Relaxed surfaces of Li3VNb2O6 (Cmcm)

Miller indices refer to the conventional cell with roughly a = 8.6 Å, b = 4.9 Å, c = 10.3 Å. A slab's termination, or an adsorbate's site, needn't be the most stable one. Unless it was free, the lattice is the bulk crystal's, which may come from another functional.

A (001) slab (12 Li, 8 Nb, 24 O and 4 V atoms), relaxed in r2SCAN with the first 18 atoms held:
48
Lattice="4.9333 0 0 -0.0014 8.5439 0 0 0 25.1032" pbc="T T F"
O 1.631 0.029 11.261
O 4.142 1.427 11.261
O 1.631 2.826 11.259
O 4.097 4.3 11.261
O 1.675 5.699 11.261
O 4.097 7.098 11.259
Li 0 0 12.552
Li 2.431 1.444 12.552
Li 0.035 2.828 12.552
Li 2.466 4.272 12.552
Li 4.897 5.716 12.552
Li 2.501 7.1 12.552
O 0.835 1.446 13.844
O 3.257 2.845 13.842
O 0.835 4.243 13.842
O 3.301 5.718 13.844
O 0.79 7.117 13.842
O 3.301 8.515 13.842
Li 2.452 1.52 7.742
Li 4.91 5.594 7.752
Li 2.474 7.111 7.778
O 1.671 0.022 8.646
O 1.639 5.717 8.648
O 4.105 1.427 8.709
O 1.63 2.81 8.725
O 4.091 4.317 8.725
O 4.088 7.058 8.656
Nb 3.304 0.007 9.976
V 0.812 1.429 9.957
Nb 3.296 2.861 9.97
Nb 0.828 4.262 9.964
V 3.282 5.686 9.978
Nb 0.817 7.135 9.971
Nb 4.099 1.416 15.127
V 1.651 2.832 15.141
Nb 4.12 4.283 15.121
Nb 1.631 5.707 15.138
V 4.1 7.108 15.127
Nb 1.648 8.535 15.148
O 0.855 4.215 16.445
O 3.292 5.701 16.383
O 0.77 7.116 16.377
O 3.32 8.504 16.381
O 0.793 1.409 16.462
O 3.285 2.879 16.459
Li 0.02 2.824 17.328
Li 2.474 4.366 17.347
Li 4.87 8.379 17.37

A (001) slab (12 Li, 8 Nb, 24 O and 4 V atoms), relaxed in r2SCAN:
48
Lattice="4.9333 0 0 -0.0014 8.5439 0 0 0 25.1032" pbc="T T F"
Li 0.041 0.016 7.767
Li 0.041 2.838 7.767
Li 0.003 5.699 7.774
O 4.136 4.284 8.646
O 4.136 7.114 8.647
O 1.605 0.036 8.722
O 4.173 1.427 8.651
O 1.605 2.818 8.722
O 1.64 5.699 8.717
Nb 3.278 0.007 9.944
Nb 3.278 2.848 9.943
V 3.277 5.698 9.943
V 0.832 1.427 9.99
Nb 0.834 4.273 9.996
Nb 0.835 7.126 9.996
O 4.131 1.427 11.245
O 4.084 4.298 11.246
O 4.084 7.1 11.244
O 1.643 0.032 11.273
O 1.642 2.822 11.271
O 1.685 5.698 11.275
Li 4.919 0.006 12.55
Li 2.446 1.447 12.55
Li 0.02 2.825 12.553
Li 2.48 4.266 12.554
Li 4.882 5.714 12.553
Li 2.516 7.102 12.551
O 0.824 1.45 13.833
O 0.823 4.24 13.83
O 0.78 7.118 13.828
O 3.268 2.845 13.858
O 3.314 5.716 13.859
O 3.314 8.518 13.857
Nb 1.632 -0.001 15.108
V 1.634 2.845 15.113
Nb 1.63 5.69 15.107
Nb 4.121 1.424 15.16
Nb 4.122 4.265 15.16
V 4.121 7.118 15.16
O 0.861 1.454 16.381
O 0.861 4.236 16.381
O 0.825 7.117 16.386
O 3.226 2.845 16.452
O 3.262 5.702 16.456
O 3.261 8.532 16.457
Li 2.425 1.434 17.337
Li 2.425 4.256 17.336
Li 2.461 7.117 17.329

A (001) slab (6 Li, 4 Nb, 12 O and 2 V atoms), relaxed in r2SCAN with the first 12 atoms held:
24
Lattice="4.9326 0 0 -2.4663 4.2726 0 0 0 23.8128" pbc="T T F"
V 3.286 0 9.971
Nb 0.818 1.425 9.971
Nb 3.284 2.847 9.971
O 1.67 0 11.259
O 4.092 1.399 11.261
O 1.626 2.874 11.261
Li 0 0 12.552
Li 2.466 1.384 12.552
Li 0 2.889 12.552
O 3.263 0 13.844
O 0.84 1.399 13.842
O -1.626 2.874 13.842
Li 4.911 0 7.535
Li 2.471 1.408 7.535
Li 0.005 2.865 7.535
O 1.66 0 8.622
O 4.097 1.407 8.622
O 1.63 2.866 8.622
V 1.647 0 15.131
Nb -0.818 1.425 15.171
Nb 1.648 2.848 15.171
O 3.232 0 16.283
O 0.857 1.371 16.283
O -1.61 2.901 16.283
